Relaxed point defects in OsTe2 (Pa-3)

Each is one defect in a periodic cell, named by the atoms that it adds and removes. Nearby atoms may have rearranged, and its site needn't be the most stable one. Unless it was free, the lattice is the bulk crystal's, which may come from another functional.

Te in place of one Os atom (Os15Te33, charge +5, atomic moments summing to 0.9 μB), relaxed in r2SCAN+rVV10:
48
Lattice="6.4182 -6.4182 -6.4182 6.4182 6.4182 -6.4182 6.4182 -6.4182 6.4182" pbc="T T T"
Te 13.737 -0.921 -10.187
Os 9.623 0.002 -9.599
Te 10.442 -2.398 -8.808
Te 12.003 0.829 -8.795
Te 7.256 -2.379 -7.254
Te 7.33 3.755 -7.312
Te 15.219 -5.585 -7.241
Te 13.624 -2.403 -7.198
Te 8.835 0.777 -7.207
Os 9.635 -3.209 -6.41
Os 16.025 -3.211 -6.419
Os 6.42 -0.004 -6.419
Os 12.838 -0.004 -6.419
Te 6.42 6.415 -6.419
Te 12.027 -4.056 -5.599
Te 10.454 -0.837 -5.601
Te 16.61 -7.323 -5.506
Te 13.616 -7.22 -4.007
Te 8.826 -4.031 -4.022
Te 15.225 -4.039 -4.012
Te 7.248 -0.828 -4.038
Te 8.824 2.372 -4.028
Os 12.849 -9.612 -3.209
Os 9.636 -6.414 -3.212
Os 6.425 -3.211 -3.212
Os 12.833 -3.215 -3.21
Os 9.625 -0.012 -3.208
Os 6.409 3.187 -3.212
Te 10.433 -8.799 -2.392
Te 12.013 -5.598 -2.382
Te 4.033 -2.388 -2.407
Te 10.435 -2.393 -2.395
Te 5.644 0.794 -2.415
Te 2.649 0.894 -0.915
Te 8.805 -5.592 -0.819
Te 7.232 -2.372 -0.824
Os 3.232 -3.216 -0.001
Os 9.622 -3.219 -0.01
Os 6.42 -0.005 -0.002
Te 10.424 -7.206 0.786
Te 5.634 -4.024 0.777
Te 12.001 -4.047 0.833
Te 4.039 -0.843 0.821
Te 11.927 -10.181 0.89
Te 7.256 -7.255 2.374
Te 8.816 -4.03 2.389
Os 9.636 -6.429 3.177
Te 5.524 -5.505 3.767

One Os vacancy (Os35Te72, charge +3, atomic moments summing to 0.8 μB), relaxed in r2SCAN+rVV10:
107
Lattice="0 -6.4182 -12.8365 -12.8365 0 6.4182 -6.4182 12.8365 0" pbc="T T T"
Te -4.041 -4.025 -10.431
Te -5.6 -0.822 -10.446
Te -4.016 2.375 -10.442
Te -5.609 5.528 -10.379
Os -6.426 -3.213 -9.625
Os -3.206 -0.01 -9.624
Os -6.415 3.191 -9.62
Os -9.633 6.414 -9.602
Te -7.22 -5.601 -8.814
Te -8.816 -2.394 -8.824
Te -2.403 -2.4 -8.804
Te -7.234 0.794 -8.795
Te -8.809 4.012 -8.79
Te -7.251 7.226 -8.792
Te -10.374 -5.6 -7.313
Te -12.025 -2.383 -7.253
Te -5.604 -2.397 -7.236
Te -10.443 0.814 -7.235
Te -4.022 0.814 -7.23
Te -12.013 4.025 -7.236
Te -5.605 4.009 -7.213
Te -10.45 7.235 -7.208
Os -9.656 -3.236 -6.442
Os -3.212 -3.209 -6.403
Os -12.833 -0.009 -6.421
Os -6.411 -0.01 -6.411
Os -16.03 3.202 -6.427
Os -9.625 3.202 -6.409
Os -3.209 3.209 -6.418
Os -12.844 6.413 -6.414
Os -6.424 6.417 -6.416
Te -13.719 -3.97 -5.604
Te -7.236 -4.025 -5.598
Te -15.236 -0.804 -5.597
Te -8.804 -0.827 -5.607
Te -2.39 -0.816 -5.596
Te -13.633 2.385 -5.601
Te -7.236 2.383 -5.591
Te -15.224 5.582 -5.609
Te -8.812 5.591 -5.589
Te -7.236 8.805 -5.598
Te -10.457 -4.04 -4.038
Te -12.018 -0.825 -4.027
Te -5.592 -0.812 -4.028
Te -10.441 2.387 -4.022
Te -4.025 2.406 -4.021
Te -12.023 5.6 -4.023
Te -5.605 5.609 -4.023
Te -10.442 8.822 -4.012
Os -12.858 -3.241 -3.225
Os -6.418 -3.209 -3.209
Os -9.623 -0.015 -3.215
Os -3.182 0.024 -3.177
Os -12.833 3.202 -3.209
Os -6.421 3.216 -3.209
Os -16.072 6.394 -3.241
Os -9.631 6.433 -3.203
Os -6.396 9.659 -3.193
Te -8.812 -2.404 -2.406
Te -13.649 0.81 -2.395
Te -7.231 0.818 -2.395
Te -15.229 4.012 -2.397
Te -8.813 4.031 -2.397
Te -13.662 7.231 -2.39
Te -7.236 7.244 -2.392
Te -8.797 10.458 -2.38
Te -12.018 -2.387 -0.82
Te -10.442 0.827 -0.829
Te -4.03 0.836 -0.809
Te -12.018 4.036 -0.827
Te -5.622 4.033 -0.817
Te -16.864 7.234 -0.822
Te -10.451 7.245 -0.812
Te -4.019 7.223 -0.821
Te -12.018 10.444 -0.82
Te -5.535 10.389 -0.814
Os -12.83 0.002 -0.002
Os -6.41 0.005 -0.004
Os -9.629 3.217 -0.01
Os -3.224 3.217 0.009
Os -12.844 6.428 -0.007
Os -6.422 6.428 0.002
Os -16.042 9.627 -0.016
Os -9.599 9.654 0.023
Te -8.804 -0.817 0.79
Te -13.649 2.409 0.795
Te -7.241 2.393 0.817
Te -15.232 5.604 0.812
Te -8.811 5.604 0.817
Te -13.65 8.815 0.818
Te -7.23 8.802 0.835
Te -8.881 12.019 0.895
Te -12.003 -0.808 2.374
Te -10.446 2.406 2.372
Te -12.02 5.625 2.378
Te -16.851 8.818 2.385
Te -10.438 8.812 2.406
Te -12.035 12.02 2.396
Os -9.621 0.004 3.184
Os -12.84 3.227 3.201
Os -16.049 6.429 3.206
Os -9.627 6.418 3.209
Os -12.829 9.631 3.207
Te -13.645 0.89 3.961
Te -15.239 4.043 4.024
Te -13.654 7.24 4.028
Te -15.214 10.443 4.013
